Relaxed structures: Tl2WBr6

Films of Tl2WBr6 with (101) faces were cut to different thicknesses. Each has the bulk's composition, and bare surfaces. Indices refer to the conventional cell of the ordered crystal (I4/m). The in-plane lattice was held at the bulk's, and all atoms relaxed.

Tl2WBr6 (I4/m), relaxed in PBEsol (GPAW):
{"group": "I4/m", "cell": {"a": 7.014, "c": 10.636}, "sites": [["Br", "4e", 0, 0, 0.2364], ["Br", "8h", 0.2021, 0.2935, 0], ["Tl", "4d", 0, 0.5, 0.25], ["W", "2a", 0, 0, 0]]}

The (101) surface of Tl2WBr6 (I4/m), 5.9 Å film, relaxed in r2SCAN (VASP):
9
Lattice="7.1942 0 0 -3.5971 6.4633 0 0 0 16.4376" pbc="T T F"
Br -1.846 3.584 6.735
Br 3.622 0.45 6.8
Br 1.797 3.524 6.755
Tl 0.015 0.399 7.209
W 3.597 2.546 8.219
Tl -0.015 4.692 9.229
Br 3.572 4.642 9.638
Br 1.846 1.507 9.703
Br 5.397 1.568 9.683

The (101) surface of Tl2WBr6 (I4/m), 5.9 Å film, relaxed in PBEsol (GPAW):
9
Lattice="7.0131 0 0 -3.5065 6.3701 0 0 0 16.4376" pbc="T T F"
Br -1.877 3.674 6.717
Br 3.635 0.437 6.8
Br 1.624 3.364 6.809
Tl 0.071 0.358 7.239
W 3.507 2.509 8.219
Tl -0.071 4.66 9.199
Br 5.389 1.654 9.629
Br 3.378 4.581 9.638
Br 1.877 1.344 9.72

The (101) surface of Tl2WBr6 (I4/m), 11.7 Å film, relaxed in r2SCAN (VASP):
18
Lattice="7.1942 0 0 -3.5971 6.4633 0 0 0 22.2939" pbc="T T F"
Br -1.89 3.813 6.62
Br 3.781 0.538 6.725
Br 1.747 3.503 6.767
Tl 0.161 0.454 7.105
W 3.68 2.636 8.117
Tl 0.05 4.827 9.448
Br 5.591 1.778 9.526
Br 3.562 4.704 9.59
Br 2.064 1.483 9.689
Br 1.533 6.154 12.605
Br 0.035 2.934 12.704
Tl 3.547 2.81 12.846
Br -1.994 5.859 12.768
W -0.083 5.002 14.177
Tl -0.161 0.72 15.189
Br 1.85 4.135 15.527
Br 3.413 0.636 15.569
Br -1.707 3.824 15.674

The (101) surface of Tl2WBr6 (I4/m), 11.7 Å film, relaxed in PBEsol (GPAW):
18
Lattice="7.0131 0 0 -3.5065 6.3701 0 0 0 22.2939" pbc="T T F"
Br -1.859 3.815 6.683
Br 3.731 0.512 6.795
Br 1.635 3.398 6.848
Tl 0.183 0.426 7.2
W 3.587 2.593 8.19
Tl 0.025 4.766 9.4
Br 5.515 1.789 9.563
Br 3.425 4.642 9.641
Br 2.026 1.399 9.75
Br 1.481 6.129 12.544
Br 0.081 2.885 12.653
Br -2.009 5.738 12.731
Tl 3.482 2.761 12.894
W -0.08 4.935 14.104
Tl -0.183 0.731 15.094
Br 1.872 4.129 15.446
Br 3.282 0.645 15.499
Br -1.648 3.712 15.611

The (101) surface of Tl2WBr6 (I4/m), 17.6 Å film, relaxed in r2SCAN (VASP):
27
Lattice="7.1942 0 0 -3.5971 6.4633 0 0 0 28.1502" pbc="T T F"
Br -1.893 3.859 6.51
Br 3.791 0.583 6.668
Br 1.751 3.547 6.723
Tl 0.201 0.506 7.014
W 3.71 2.692 8.045
Br 5.644 1.852 9.429
Tl 0.079 4.894 9.401
Br 3.616 4.768 9.513
Br 2.115 1.544 9.652
Br 1.488 6.203 12.386
Tl 3.595 2.855 12.62
Br 0.011 2.972 12.693
Br -2.027 5.908 12.824
W 0 5.092 14.075
Br 2.027 4.275 15.326
Br 3.586 0.747 15.457
Tl 0.002 0.865 15.53
Br -1.488 3.98 15.765
Br 1.482 2.176 18.498
Br 3.578 5.415 18.637
Br 5.147 1.868 18.721
Tl -0.079 5.29 18.749
W -0.113 1.028 20.105
Tl 3.396 3.214 21.137
Br 1.846 0.173 21.427
Br -0.194 3.137 21.482
Br 1.893 6.324 21.641

The (101) surface of Tl2WBr6 (I4/m), 17.6 Å film, relaxed in PBEsol (GPAW):
27
Lattice="7.0131 0 0 -3.5065 6.3701 0 0 0 28.1502" pbc="T T F"
Br -1.845 3.822 6.628
Br 3.739 0.524 6.798
Br 1.653 3.428 6.859
Tl 0.238 0.448 7.169
W 3.624 2.621 8.168
Tl 0.062 4.805 9.427
Br 5.57 1.827 9.523
Br 3.501 4.678 9.62
Br 2.073 1.447 9.768
Br 1.41 6.115 12.334
Tl 3.495 2.785 12.649
Br 0.004 2.886 12.744
Br -2.062 5.777 12.877
W 0 5.018 14.075
Br 2.062 4.26 15.273
Br 3.503 0.78 15.406
Tl 0.012 0.881 15.501
Br -1.41 3.921 15.816
Br 1.433 2.219 18.382
Br 3.512 5.358 18.53
Br 4.95 1.839 18.627
Tl -0.062 5.231 18.724
W -0.117 1.045 19.982
Tl 3.269 3.218 20.981
Br 1.853 0.238 21.292
Br -0.232 3.142 21.352
Br 1.845 6.214 21.522
